Relaxed structures from a DFT study of a Si dangling bond (backed by two Si and one O) near the interface of Al2O3/SiO2 on Si(001)

They can include metastable forms and reference structures, such as a clean host or a free molecule. Learned potentials proposed many of the starting structures, and made any amorphous part.

A periodic cell (Al84H7O238Si236, charge -1), relaxed in HSE06:
565
Lattice="10.8885 10.8885 0 -10.8885 10.8885 0 -0.3053 0.1939 35.7492" pbc="T T T"
Si -3.795 7.077 0.105
Si -3.795 17.966 0.105
Si 1.056 6.564 0.293
Si 1.057 17.453 0.292
Si -1.639 9.363 0.421
Si 9.249 9.363 0.421
Si -4.272 12.023 0.445
Si 6.616 12.023 0.445
Si -1.05 4.275 0.539
Si -1.05 15.163 0.538
Si -6.565 9.944 0.567
Si 4.323 9.944 0.568
Si -8.883 12.677 0.634
Si 2.006 12.677 0.634
Si -7.278 14.443 0.556
Si 3.611 14.443 0.556
Si -5.405 8.155 1.547
Si 5.484 8.154 1.546
Si 2.691 5.434 1.621
Si -2.715 5.52 1.618
Si 2.692 16.323 1.621
Si -2.716 16.408 1.617
Si 0.004 8.2 1.66
Si 0.004 19.089 1.659
Si 0.156 2.719 1.772
Si -2.736 10.887 1.793
Si 8.152 10.887 1.794
Si -5.441 13.605 1.752
Si 0.156 13.607 1.772
Si 5.447 13.605 1.752
Si -8.018 11.024 2.026
Si 2.87 11.024 2.026
Si -6.778 6.81 2.936
Si 4.111 6.809 2.936
Si -4.054 4.145 3.002
Si -4.054 15.033 3.002
Si -1.297 1.372 3.053
Si 1.413 4.141 3.148
Si -1.354 6.847 3.059
Si -9.508 9.545 3.067
Si -4.099 9.49 3.081
Si 1.38 9.545 3.068
Si 6.79 9.489 3.081
Si -1.297 12.26 3.053
Si 1.413 15.029 3.148
Si -1.354 17.735 3.058
Si -6.656 12.339 3.325
Si 4.232 12.339 3.324
Si -2.673 2.767 4.375
Si -5.425 5.487 4.377
Si -0.002 5.479 4.446
Si -8.115 8.163 4.375
Si -2.699 8.19 4.442
Si 2.772 8.162 4.375
Si -10.859 10.906 4.44
Si 0.028 10.906 4.44
Si -2.674 13.654 4.375
Si -5.425 16.374 4.376
Si -0.002 16.367 4.446
Si -2.699 19.078 4.442
Si -5.356 10.857 4.535
Si 5.532 10.857 4.534
Si -8.105 13.707 4.535
Si 2.783 13.707 4.535
Si -1.342 4.101 5.799
Si -4.067 6.828 5.776
Si 1.403 6.828 5.768
Si -6.783 9.516 5.811
Si 4.106 9.515 5.809
Si -1.335 9.557 5.799
Si -9.493 12.283 5.798
Si -3.982 12.275 5.794
Si 1.393 12.284 5.798
Si 6.907 12.275 5.792
Si -1.343 14.989 5.799
Si -6.739 15.055 5.839
Si 4.148 15.057 5.838
Si -4.066 17.714 5.775
Si 1.403 17.717 5.767
Si -1.334 20.444 5.797
Si -2.704 5.476 7.144
Si 0.046 8.191 7.129
Si -8.136 10.912 7.146
Si 2.75 10.909 7.143
Si -5.373 13.634 7.131
Si 5.517 13.637 7.128
Si -2.705 16.362 7.144
Si 0.048 19.081 7.129
Si 0.039 2.75 7.168
Si 2.754 5.499 7.175
Si -5.408 8.175 7.175
Si 5.479 8.172 7.173
Si -2.66 10.924 7.182
Si 8.23 10.925 7.178
Si 0.037 13.637 7.169
Si 2.756 16.391 7.175
Si -1.298 1.376 8.536
Si -4.058 4.122 8.503
Si 1.407 4.119 8.535
Si -6.786 6.847 8.545
Si -1.318 6.836 8.495
Si 4.104 6.841 8.544
Si -9.485 9.541 8.498
Si 1.399 9.541 8.497
Si -4.037 9.553 8.527
Si 6.854 9.55 8.519
Si -6.748 12.277 8.482
Si -1.302 12.267 8.539
Si 4.138 12.278 8.474
Si -4.055 15.006 8.505
Si 1.404 15.011 8.531
Si -1.314 17.722 8.492
Si -2.673 2.779 9.827
Si -2.678 13.661 9.837
Si -5.433 5.467 9.877
Si 0.042 5.504 9.888
Si -8.138 8.213 9.9
Si -2.655 8.191 9.888
Si 2.741 8.202 9.895
Si -10.823 10.878 9.871
Si -5.437 10.896 9.867
Si 0.051 10.869 9.872
Si 5.451 10.895 9.855
Si -8.078 13.646 9.866
Si 2.81 13.649 9.859
Si -5.442 16.339 9.877
Si 0.044 16.395 9.892
Si -2.651 19.08 9.881
Si 1.462 12.23 11.148
Si -4.065 12.304 11.139
Si 6.825 12.306 11.121
Si -1.331 4.129 11.208
Si -4.072 6.839 11.203
Si -9.41 12.221 11.165
Si -1.331 15.018 11.209
Si -4.063 17.709 11.184
Si 1.395 6.865 11.294
Si -6.787 9.541 11.28
Si -1.267 9.512 11.288
Si 4.098 9.538 11.263
Si -6.776 15.017 11.307
Si 4.105 15.035 11.29
Si 1.4 17.761 11.291
Si -1.25 20.395 11.275
Si 0.133 2.74 12.415
Si -2.707 10.946 12.448
Si 8.213 10.969 12.419
Si 0.125 13.624 12.424
Si -2.734 5.485 12.558
Si 5.471 8.137 12.583
Si -5.394 8.175 12.612
Si -8.121 10.926 12.649
Si 2.731 10.901 12.621
Si -5.386 13.602 12.582
Si 5.523 13.635 12.552
Si -2.738 16.367 12.565
Si 2.724 5.511 12.691
Si 2.735 16.417 12.693
Si 0.08 8.168 12.771
Si 0.099 19.071 12.777
Si -1.272 1.435 13.701
Si 6.864 9.619 13.744
Si -1.29 12.319 13.697
Si -4.118 9.722 13.828
Si 1.307 4.062 13.941
Si 4.122 12.304 13.871
Si 1.297 14.976 13.928
Si -4.015 4.076 13.959
Si -1.405 6.74 14.023
Si -6.668 12.211 13.953
Si -4.02 14.951 13.956
Si -1.381 17.618 14.01
Si -6.72 6.844 14.098
Si 4.163 6.822 14.099
Si -9.407 9.622 14.179
Si 1.452 9.615 14.174
Si -2.214 3.059 15.077
Si -2.549 8.54 15.065
Si 5.407 10.811 15.104
Si -7.927 13.79 15.15
Si -2.218 13.947 15.08
Si -2.499 19.395 15.088
Si -0.544 4.859 15.198
Si -0.339 10.821 15.22
Si 10.577 10.822 15.221
Si 2.926 13.845 15.172
Si -0.547 15.745 15.203
Si -5.635 15.977 15.334
Si 5.254 16 15.329
Si 3.2 8.542 15.431
O -1.29 9.519 15.375
O -1.28 20.415 15.377
Si -7.654 8.563 15.45
Si -5.361 10.913 15.486
O -6.478 9.633 15.608
O 4.384 9.637 15.602
O -6.864 14.952 15.589
O 4.035 14.956 15.599
H 6.055 11.417 16.294
O -2.572 13.144 16.481
O 8.296 13.113 16.464
H -0.165 5.164 16.607
O -3.164 8.317 16.579
O 7.723 8.34 16.583
O -8.549 13.258 16.574
O 2.34 13.261 16.583
H -0.154 16.063 16.604
O -0.451 0.654 16.694
O -0.451 11.544 16.692
O -5.076 5.365 16.838
O -5.088 16.249 16.844
O -7.955 8.158 17.038
O 2.936 8.172 17.027
Si -1.693 12.233 17.5
Si 9.189 12.224 17.495
Si -2.798 7.822 18.036
Si -2.802 18.713 18.041
O -3.005 6.241 18.087
O -3.01 17.134 18.067
O 3.841 10.408 18.24
Si -8.311 13.276 18.155
Si 2.582 13.271 18.166
Si -4.389 5.421 18.281
O -7.087 10.412 18.25
O 8.32 11.173 18.347
Si -4.388 16.304 18.281
Si -7.63 8.898 18.432
Si 3.266 8.904 18.427
O -2.539 11.186 18.372
O -1.076 2.432 18.512
O 4.151 12.9 18.544
O -1.049 13.327 18.513
O -1.308 8.061 18.625
O -6.747 12.91 18.553
O -1.312 18.949 18.627
O 2.3 3.84 18.847
O -9.267 12.194 18.879
O 1.637 12.18 18.883
O 2.306 14.721 18.856
O -3.964 4.018 18.969
O -3.949 14.909 18.97
O -3.799 8.648 19.145
O 7.085 8.651 19.144
O -9.053 9.005 19.233
O 1.85 9.032 19.23
Si -6.561 11.497 19.3
Si 4.331 11.493 19.311
O -5.228 6.154 19.405
O 5.673 6.151 19.413
O -6.675 8.287 19.538
O 4.214 8.272 19.524
Al -3.29 10.366 19.673
Al 7.606 10.364 19.682
O -5.058 11.126 19.886
O 5.837 11.129 19.89
Si -0.945 2.716 20.066
Al -5.148 7.728 20.051
Al 5.74 7.726 20.053
Si -0.94 13.603 20.068
Si -1.212 8.023 20.25
O 0.092 3.913 20.287
Si 1.707 4.033 20.342
O 0.097 14.801 20.299
Si -1.216 18.912 20.253
Si 1.71 14.921 20.351
Si -3.823 3.802 20.562
O -1.716 9.545 20.624
O 9.169 9.551 20.619
Al -9.347 11.917 20.568
Al 1.537 11.914 20.575
Si -3.818 14.688 20.563
O -2.356 3.092 20.748
O -7.399 11.598 20.744
O 3.493 11.593 20.747
O -2.351 13.978 20.75
O -0.346 1.332 20.819
Si 1.561 8.777 20.767
O -0.343 12.218 20.823
Si 1.554 19.662 20.772
O -1.96 6.801 20.901
O 0.261 7.889 20.86
O -1.972 17.692 20.898
O 0.249 18.781 20.881
O 2.144 5.418 20.955
O -4.984 13.706 21.041
O 5.901 13.707 21.044
O 2.146 16.307 20.957
O 2.139 2.672 21.244
O 2.144 13.556 21.247
O -3.098 11.346 21.294
O 7.798 11.352 21.294
Al -4.652 12.069 21.404
Al 6.242 12.073 21.41
O -9.504 10.273 21.485
O 1.387 10.271 21.489
O -3.735 5.045 21.63
Al -1.408 10.975 21.64
Al 9.487 10.978 21.642
O -3.733 15.929 21.635
O 6.042 7.969 21.747
O -4.845 7.952 21.751
O 2.525 8.153 21.93
O 2.517 19.041 21.937
Al -2.091 5.624 22.155
Al 2.845 6.384 22.171
Al -7.341 12.811 22.222
Al 3.551 12.81 22.227
Al -2.091 16.514 22.156
Al 2.844 17.275 22.176
O 4.465 5.825 22.509
O 4.463 16.714 22.509
O -5.744 12.041 22.782
O 5.148 12.039 22.785
O -1.038 4.525 22.904
O -1.034 15.419 22.906
Al -4.637 5.966 23.031
Al -8.544 9.921 23.049
Al -4.635 16.846 23.037
Al 2.346 9.92 23.052
Al -5.323 8.626 23.241
Al 5.565 8.625 23.244
O -0.893 10.877 23.248
O 9.996 10.876 23.25
O -8.29 11.707 23.377
O 2.601 11.707 23.378
O -2.829 6.441 23.55
O -6.85 9.532 23.527
O 4.039 9.532 23.531
O -7.534 14.047 23.543
O 3.357 14.047 23.546
O -2.829 17.331 23.55
O 2.323 5.831 23.782
O 2.322 16.718 23.784
Al 4.007 4.764 23.926
Al 4.009 15.653 23.927
O -4.498 9.993 24.088
O 6.391 9.992 24.09
O -5.014 15.435 24.064
O 5.876 15.441 24.062
Al -5.971 10.997 24.155
Al 4.919 10.996 24.159
O 0.502 13.355 24.25
O 0.501 2.466 24.251
O -5.093 7.276 24.294
O 5.795 7.272 24.293
Al -0.774 3.743 24.381
Al -0.773 14.632 24.382
Al -0.704 1.158 24.48
O -0.152 7.532 24.471
Al -0.705 12.047 24.478
Al -8.684 13.075 24.512
Al 2.205 13.076 24.514
O -0.152 18.42 24.472
O -9.224 9.425 24.613
O 1.665 9.425 24.613
Al 1.033 6.283 24.844
Al -1.885 7.208 24.789
Al 1.032 17.171 24.845
Al -1.885 18.096 24.791
O -1.926 2.361 24.904
O -1.925 13.251 24.904
O -2.055 8.947 25.031
O -2.054 19.835 25.032
Al -0.141 9.269 25.227
Al -0.14 20.156 25.228
O -0.061 4.972 25.425
O -0.061 15.86 25.428
Al -3.565 9.628 25.542
Al 7.324 9.627 25.544
O 4.097 4.717 25.705
Al -7.75 9.395 25.673
Al 3.139 9.394 25.674
O -11.003 11.047 25.73
O -6.727 10.953 25.743
O -0.114 11.048 25.728
O 4.161 10.952 25.746
O 4.098 15.605 25.706
Al -4.956 15.144 25.796
Al 5.934 15.147 25.793
O -7.128 7.775 25.929
O 3.76 7.775 25.929
Al -5.486 7.202 26.015
Al 5.402 7.2 26.015
O -5.106 13.211 25.983
O 5.782 13.211 25.981
Al -3.252 13.023 26.215
Al 7.635 13.023 26.215
O -8.223 13.07 26.219
O 2.666 13.07 26.22
O -3.19 11.129 26.315
O 7.697 11.129 26.317
O -3.278 3.934 26.377
O -3.278 14.822 26.377
O 1.492 6.558 26.531
O -2.038 6.752 26.516
O 1.492 17.447 26.532
O -2.039 17.64 26.517
O -4.646 8.672 26.628
O 6.242 8.669 26.629
O -4.601 5.854 26.722
O -4.601 16.741 26.722
Al -6.564 12.607 26.823
Al 4.326 12.608 26.824
O -0.152 9.072 27.038
O -0.151 19.96 27.039
Al 3.326 4.697 27.25
Al 0.278 5.356 27.207
Al 0.278 16.244 27.209
Al -2.906 5.39 27.318
O -8.395 9.216 27.33
O 2.493 9.216 27.331
Al 3.327 15.586 27.251
Al -2.906 16.278 27.319
Al 2.635 7.45 27.541
Al -10.713 10.993 27.467
Al 0.175 10.993 27.466
Al 2.635 18.339 27.541
O 1.645 4.227 27.559
O 1.647 15.115 27.56
O -0.058 2.073 27.706
Al -1.29 7.936 27.722
O -0.058 12.962 27.705
Al -1.29 18.824 27.723
O -1.236 4.521 27.824
O -1.236 15.41 27.825
Al 1.663 2.419 27.873
Al 1.663 13.308 27.873
O 3.902 6.204 27.965
O -2.774 12.798 27.958
O 8.113 12.799 27.958
O -6.714 14.205 27.996
O 4.176 14.205 27.997
O 3.903 17.093 27.965
Al -2.76 10.967 28.062
Al 8.128 10.968 28.063
O -9.121 11.472 28.07
O 1.768 11.472 28.069
O -2.702 8.913 28.238
O 8.186 8.912 28.238
Al -1.42 2.867 28.434
Al -4.482 8.765 28.432
Al 6.407 8.764 28.432
O -6.525 11.595 28.405
O 4.364 11.595 28.406
Al -1.419 13.755 28.434
O -0.321 6.627 28.484
Al -7.856 10.361 28.5
Al 3.033 10.361 28.5
O -0.321 17.515 28.485
O -1.103 10.849 28.713
O 9.785 10.848 28.714
O -6.246 9.032 28.885
O 4.643 9.032 28.885
O -4.216 10.721 28.998
O 6.672 10.721 28.999
O -2.804 5.76 29.335
O -2.805 16.647 29.335
O -4.845 7.141 29.427
O 6.043 7.14 29.427
O 2.32 7.242 29.413
O 2.32 18.131 29.413
O 2.258 2.731 29.678
Al -0.986 5.307 29.661
Al -6.754 6.727 29.687
Al 4.134 6.726 29.687
Si -5.419 11.588 29.705
Si 5.47 11.588 29.706
O 2.258 13.62 29.679
Al -0.986 16.194 29.661
Al -6.854 14.155 29.769
Al 4.034 14.155 29.77
O -1.525 3.558 30.054
O -1.524 14.446 30.055
O 0.808 4.846 30.236
O -8.05 9.885 30.208
O 2.838 9.885 30.208
O -5.532 13.093 30.218
O 5.356 13.093 30.219
O 0.808 15.734 30.236
O 4.111 5.017 30.433
Si -0.928 10.757 30.36
Si 9.96 10.757 30.361
O 4.111 15.906 30.433
Si -3.772 6.478 30.464
Si -6.567 9.24 30.513
Si 4.322 9.239 30.512
Si -3.772 17.365 30.465
Al 1.234 6.704 30.734
O -1.2 9.221 30.713
O -10.317 11.065 30.7
O 0.572 11.065 30.7
Al 1.233 17.593 30.733
O -1.201 20.11 30.715
Si 1.385 3.449 30.933
O -5.737 10.556 30.939
O 5.151 10.556 30.94
O -1.946 11.818 30.925
O 8.942 11.819 30.924
Si 1.385 14.337 30.933
O -0.621 6.643 30.992
O -0.622 17.531 30.992
O -6.547 7.818 31.172
O 4.342 7.817 31.172
O -3.02 7.645 31.281
O -3.02 18.533 31.281
Al -1.446 2.509 31.479
Al -9.181 10.126 31.524
Al 1.708 10.126 31.524
Al -1.446 13.397 31.48
Si -1.472 7.912 31.58
Si -1.473 18.8 31.58
O 0.271 2.689 31.743
O -4.303 5.605 31.726
O 0.271 13.578 31.743
O -4.304 16.493 31.727
O 2.712 3.612 31.919
O 2.712 14.501 31.919
Si 3.386 5.088 31.987
O 2.241 6.152 32.027
O 1.195 8.443 31.951
Si 3.386 15.977 31.987
O 2.241 17.04 32.027
O 1.194 19.331 31.951
O -2.567 2.859 32.686
O -8.282 10.942 32.728
O 2.607 10.943 32.728
O -2.568 13.748 32.686
O 4.465 5.319 33.126
O -1.057 8.057 33.135
O 4.465 16.209 33.126
O -1.058 18.945 33.136
Si -4.836 5.552 33.295
Si -4.836 16.441 33.295
Si 0.514 8.371 33.465
Si 0.514 19.259 33.465
O -4.269 4.267 34.04
O 0.646 9.89 33.994
O -4.268 15.157 34.041
O 0.645 20.778 33.994
Si -3.147 3.112 34.119
Si -3.146 14 34.119
Si -8.873 10.777 34.197
Si 2.016 10.777 34.197
O -4.56 6.779 34.331
O -4.56 17.668 34.331
O 1.133 7.36 34.55
O 1.133 18.249 34.55
O -3.865 12.736 34.825
O 7.023 12.736 34.826
O -9.31 12.164 34.891
O 1.578 12.164 34.891
H -7.24 14.86 34.883
H 3.648 14.862 34.884
H -1.419 10.295 35.008
H 9.469 10.296 35.008
O -1.938 3.618 35.051
O -7.872 9.835 35.062
O 3.017 9.836 35.062
O -1.937 14.506 35.051
O -3.003 8.44 35.578
O 7.884 8.441 35.578
O -0.338 5.597 35.678
O -5.718 11.142 35.725
O 5.171 11.141 35.726
O -0.338 16.485 35.678
